Relaxed structures: Sr3PSb

In Sr3PSb, every Sr atom was replaced by Ca, Ba or Eu. Each began in the structure of Sr3PSb, and the atoms and the lattice relaxed within its symmetry.

Sr3PSb (Pmmn), relaxed in HSE06 (VASP):
{"group": "Pmmn", "origin": 2, "cell": {"a": 4.727, "b": 7.545, "c": 9.644}, "sites": [["P", "2a", 0.25, 0.25, 0.6069], ["Sb", "2b", 0.25, 0.75, 0.847], ["Sr", "2a", 0.25, 0.25, 0.9279], ["Sr", "4e", 0.25, 0.0121, 0.3429]]}

Ca3PSb (Pmmn), relaxed in PBEsol (VASP):
{"group": "Pmmn", "origin": 2, "cell": {"a": 4.473, "b": 7.032, "c": 8.916}, "sites": [["Ca", "2a", 0.25, 0.25, 0.9266], ["Ca", "4e", 0.25, 0.009, 0.3409], ["P", "2a", 0.25, 0.25, 0.6057], ["Sb", "2b", 0.25, 0.75, 0.8468]]}

Ca3PSb (Pmmn), relaxed in r2SCAN (VASP):
{"group": "Pmmn", "origin": 2, "cell": {"a": 4.504, "b": 7.125, "c": 9.05}, "sites": [["Ca", "2a", 0.25, 0.25, 0.9261], ["Ca", "4e", 0.25, 0.0103, 0.3414], ["P", "2a", 0.25, 0.25, 0.6055], ["Sb", "2b", 0.25, 0.75, 0.8484]]}

Ba3PSb (Pmmn), relaxed in HSE06 (VASP):
{"group": "Pmmn", "origin": 2, "cell": {"a": 4.941, "b": 7.896, "c": 10.252}, "sites": [["Ba", "2a", 0.25, 0.25, 0.9262], ["Ba", "4e", 0.25, 0.016, 0.3445], ["P", "2a", 0.25, 0.25, 0.605], ["Sb", "2b", 0.25, 0.75, 0.8495]]}

Ba3PSb (Pmmn), relaxed in PBEsol (VASP):
{"group": "Pmmn", "origin": 2, "cell": {"a": 4.884, "b": 7.739, "c": 10.117}, "sites": [["Ba", "2a", 0.25, 0.25, 0.9242], ["Ba", "4e", 0.25, 0.017, 0.3442], ["P", "2a", 0.25, 0.25, 0.6041], ["Sb", "2b", 0.25, 0.75, 0.8495]]}

Ba3PSb (Pmmn), relaxed in r2SCAN (VASP):
{"group": "Pmmn", "origin": 2, "cell": {"a": 4.959, "b": 7.889, "c": 10.28}, "sites": [["Ba", "2a", 0.25, 0.25, 0.9251], ["Ba", "4e", 0.25, 0.0165, 0.3441], ["P", "2a", 0.25, 0.25, 0.6037], ["Sb", "2b", 0.25, 0.75, 0.8508]]}

Ca3PSb (Pmmn), held on the lattice of Sr3PSb, relaxed in HSE06 (VASP):
{"group": "Pmmn", "origin": 2, "cell": {"a": 4.727, "b": 7.545, "c": 9.644}, "sites": [["Ca", "2a", 0.25, 0.25, 0.9314], ["Ca", "4e", 0.25, 0.0098, 0.3468], ["P", "2a", 0.25, 0.25, 0.6062], ["Sb", "2b", 0.25, 0.75, 0.847]]}

Ca3PSb (Pmmn), held on the lattice of Sr3PSb, relaxed in PBEsol (VASP):
{"group": "Pmmn", "origin": 2, "cell": {"a": 4.693, "b": 7.445, "c": 9.526}, "sites": [["Ca", "2a", 0.25, 0.25, 0.9307], ["Ca", "4e", 0.25, 0.0093, 0.3464], ["P", "2a", 0.25, 0.25, 0.6064], ["Sb", "2b", 0.25, 0.75, 0.8462]]}

Ca3PSb (Pmmn), held on the lattice of Sr3PSb, relaxed in r2SCAN (VASP):
{"group": "Pmmn", "origin": 2, "cell": {"a": 4.737, "b": 7.546, "c": 9.663}, "sites": [["Ca", "2a", 0.25, 0.25, 0.9315], ["Ca", "4e", 0.25, 0.0102, 0.3469], ["P", "2a", 0.25, 0.25, 0.6057], ["Sb", "2b", 0.25, 0.75, 0.8478]]}
